Relaxed surfaces of Co2Ni6ZnBe3Si4 (F-43m)

Miller indices refer to the conventional cell with roughly a = 10.9 Å. A slab's termination, or an adsorbate's site, needn't be the most stable one. Unless it was free, the lattice is the bulk crystal's, which may come from another functional.

A (311) slab (24 Be, 16 Co, 48 Ni, 32 Si and 8 Zn atoms, net moment 1.8 μB), relaxed in r2SCAN with the first 44 atoms held:
128
Lattice="7.7104 0 0 3.7729 12.7778 0 0 0 27.1361" pbc="T T F"
Ni 3.853 1.109 11.525
Co 5.691 7.563 11.491
Co 9.62 7.574 11.496
Co 7.703 1.188 11.564
Si 1.875 5.244 11.936
Si 5.739 5.231 11.93
Si 3.773 11.621 11.934
Si 7.628 11.623 11.931
Ni 3.8 9.26 12.284
Ni 7.651 9.338 12.328
Ni 1.839 2.91 12.377
Ni 5.817 2.885 12.365
Be 3.8 6.981 12.744
Be 1.905 0.598 12.754
Be 5.774 0.594 12.752
Zn 7.656 6.979 12.75
Ni 5.752 11.048 13.13
Ni 9.504 11.067 13.139
Co 7.663 4.61 13.172
Ni 3.803 4.691 13.208
Si 3.828 2.336 13.566
Si 7.683 2.334 13.57
Si 5.725 8.713 13.565
Si 9.572 8.726 13.571
Ni 7.605 12.776 13.943
Ni 7.683 0.082 13.975
Ni 1.901 6.399 14.008
Ni 5.699 6.381 14
Be 1.882 4.075 14.387
Be 5.75 4.071 14.386
Zn 3.773 10.468 14.389
Be 7.628 10.465 14.395
Co 1.864 1.764 14.769
Co 5.792 1.775 14.774
Ni 3.798 8.087 14.803
Co 7.648 8.166 14.842
Si 3.8 5.824 15.209
Si 7.656 5.822 15.213
Si 5.684 12.21 15.208
Si 9.531 12.223 15.214
Ni 3.824 3.539 15.606
Ni 7.683 3.461 15.562
Ni 5.762 9.864 15.643
Ni 9.494 9.888 15.655
Si 7.71 1.199 7.166
Si 5.668 7.596 7.168
Ni 3.788 11.68 7.496
Ni 5.738 5.388 7.646
Zn 7.645 9.345 7.561
Ni 1.896 5.434 7.702
Ni 7.651 11.822 7.687
Be 5.833 2.927 7.947
Be 3.864 9.276 7.946
Be 1.878 2.987 7.963
Co 1.996 0.71 8.224
Co 5.748 0.674 8.231
Co 3.813 7.022 8.288
Ni 7.63 7.016 8.285
Si 7.678 4.641 8.443
Si 3.814 4.626 8.476
Si 9.594 11.019 8.491
Si 5.701 11.065 8.501
Ni 3.856 2.337 8.918
Ni 7.714 2.435 9.148
Ni 9.579 8.739 9.057
Ni 5.738 8.782 9.18
Zn 7.723 0.049 9.496
Be 3.862 0.114 9.519
Be 5.702 6.498 9.508
Be 9.579 6.513 9.523
Ni 5.805 4.117 9.847
Ni 1.827 4.127 9.888
Co 3.794 10.426 9.868
Ni 7.649 10.455 9.898
Si 1.937 1.742 10.291
Si 5.762 1.731 10.275
Si 3.782 8.134 10.262
Si 7.676 8.122 10.296
Ni 7.648 5.761 10.63
Ni 3.791 5.856 10.685
Ni 9.518 12.145 10.698
Ni 5.755 12.16 10.7
Zn 3.829 3.48 11.071
Be 5.707 9.891 11.144
Be 9.592 9.859 11.08
Be 7.674 3.502 11.155
Zn 3.835 1.174 16.03
Be 7.675 1.198 16.01
Be 9.579 7.575 16.003
Be 5.703 7.601 16.069
Ni 1.914 5.296 16.424
Ni 5.685 5.316 16.432
Co 7.608 11.61 16.466
Ni 3.748 11.73 16.514
Si 1.902 2.935 16.842
Si 5.743 2.94 16.848
Si 3.786 9.333 16.854
Si 7.61 9.326 16.876
Ni 1.842 0.583 17.238
Ni 7.639 7.045 17.215
Ni 5.813 0.577 17.28
Ni 3.767 7.005 17.254
Be 3.798 4.628 17.63
Be 5.682 10.951 17.595
Be 9.535 10.989 17.601
Zn 7.66 4.605 17.716
Ni 7.686 2.251 18.044
Co 9.548 8.696 17.987
Co 3.813 2.319 18.108
Co 5.696 8.732 18.079
Si 3.828 0.06 18.613
Si 9.578 6.416 18.603
Si 5.695 6.455 18.594
Si 7.697 0.094 18.735
Ni 3.738 10.498 18.831
Ni 1.954 4.008 18.873
Ni 5.651 4.038 18.865
Ni 7.621 10.457 18.853
Be 1.927 1.693 19.144
Be 5.72 1.767 19.14
Be 7.665 8.192 19.134
Ni 5.697 12.042 19.411
Ni 9.521 12.101 19.485
Co 3.788 5.679 19.58
Ni 7.626 5.944 19.582
Zn 3.764 8.166 19.584
Si 9.527 9.903 19.923
Si 3.811 3.476 20.036

A (311) slab (24 Be, 16 Co, 48 Ni, 32 Si and 8 Zn atoms, net moment 1.3 μB), relaxed in r2SCAN with the first 44 atoms held:
128
Lattice="7.7104 0 0 3.7729 12.7778 0 0 0 27.1385" pbc="T T F"
Co 1.864 1.764 11.492
Co 5.792 1.775 11.497
Ni 3.798 8.087 11.526
Co 7.648 8.166 11.565
Si 3.8 5.824 11.932
Si 7.656 5.822 11.936
Si 5.684 12.21 11.931
Si 9.531 12.223 11.937
Ni 3.824 3.539 12.329
Ni 7.683 3.461 12.285
Ni 5.762 9.864 12.366
Ni 9.494 9.888 12.378
Be 7.683 1.182 12.746
Zn 3.828 1.18 12.751
Be 5.719 7.573 12.753
Be 9.561 7.576 12.755
Ni 1.924 5.249 13.131
Ni 5.677 5.268 13.14
Co 7.609 11.589 13.173
Ni 3.748 11.669 13.209
Si 1.898 2.914 13.566
Si 5.745 2.927 13.572
Si 3.773 9.315 13.567
Si 7.628 9.313 13.571
Ni 3.777 6.977 13.944
Ni 1.872 0.582 14.001
Ni 5.784 0.599 14.009
Ni 7.628 7.061 13.976
Be 3.8 4.666 14.396
Zn 7.656 4.669 14.391
Be 5.695 11.05 14.387
Be 9.537 11.054 14.389
Ni 7.68 2.288 14.804
Co 3.82 2.367 14.843
Co 9.519 8.743 14.77
Co 5.737 8.754 14.776
Si 3.828 0.023 15.214
Si 7.683 0.025 15.21
Si 5.703 6.424 15.215
Si 9.567 6.411 15.209
Ni 1.934 4.065 15.645
Ni 7.628 10.439 15.563
Ni 3.769 10.518 15.608
Ni 5.667 4.089 15.656
Si 5.828 1.799 7.176
Si 7.664 8.175 7.167
Ni 7.664 5.88 7.497
Zn 3.825 3.546 7.566
Ni 9.554 12.368 7.644
Ni 3.805 6.023 7.687
Ni 5.685 12.406 7.704
Be 7.615 3.477 7.95
Be 5.762 9.948 7.958
Be 9.526 9.922 7.958
Co 5.685 7.674 8.223
Co 9.641 7.664 8.234
Ni 3.868 1.217 8.285
Co 7.69 1.221 8.29
Si 7.622 11.617 8.442
Si 1.864 5.219 8.487
Si 5.755 5.263 8.508
Si 3.769 11.597 8.472
Ni 3.799 9.31 8.921
Ni 1.897 2.941 9.063
Ni 7.645 9.413 9.148
Ni 5.741 2.984 9.187
Be 1.916 0.708 9.522
Be 5.792 0.705 9.51
Zn 7.66 7.027 9.498
Be 3.807 7.09 9.522
Co 7.675 4.627 9.872
Ni 3.812 4.658 9.902
Ni 5.764 11.089 9.876
Ni 9.496 11.116 9.862
Si 3.801 2.325 10.298
Si 7.699 2.335 10.265
Si 5.704 8.716 10.28
Si 9.59 8.717 10.286
Ni 7.613 12.742 10.629
Ni 7.691 0.057 10.685
Ni 1.921 6.352 10.704
Ni 5.685 6.355 10.697
Be 1.881 4.057 11.082
Zn 3.769 10.458 11.071
Be 5.765 4.097 11.152
Be 7.632 10.481 11.155
Be 1.884 1.76 16.002
Zn 3.768 8.152 16.03
Be 7.635 8.179 16.011
Be 5.752 1.813 16.071
Ni 5.631 12.275 16.432
Ni 9.568 12.292 16.431
Co 3.78 5.81 16.463
Ni 7.63 5.931 16.512
Si 5.688 9.914 16.848
Si 9.557 9.912 16.842
Si 3.811 3.526 16.881
Si 7.633 3.531 16.857
Ni 3.806 1.243 17.222
Ni 5.763 7.566 17.248
Ni 7.67 1.201 17.255
Ni 9.501 7.543 17.275
Be 1.86 5.177 17.598
Be 5.709 5.153 17.61
Be 3.75 11.601 17.628
Zn 7.601 11.584 17.718
Co 1.866 2.891 17.981
Ni 7.624 9.227 18.048
Co 5.72 2.934 18.076
Co 3.77 9.29 18.109
Si 1.872 0.623 18.597
Si 5.754 0.662 18.63
Si 3.779 7.031 18.615
Si 7.626 7.07 18.742
Ni 7.663 4.695 18.83
Ni 3.777 4.656 18.856
Ni 5.6 10.99 18.88
Ni 9.606 10.997 18.86
Be 3.749 2.395 19.141
Be 5.666 8.678 19.144
Be 9.581 8.727 19.146
Ni 5.689 6.248 19.42
Ni 1.866 6.286 19.482
Ni 3.81 0.138 19.588
Zn 7.634 2.364 19.595
Co 11.442 12.65 19.561
Si 1.876 4.084 19.927
Si 3.742 10.452 20.033
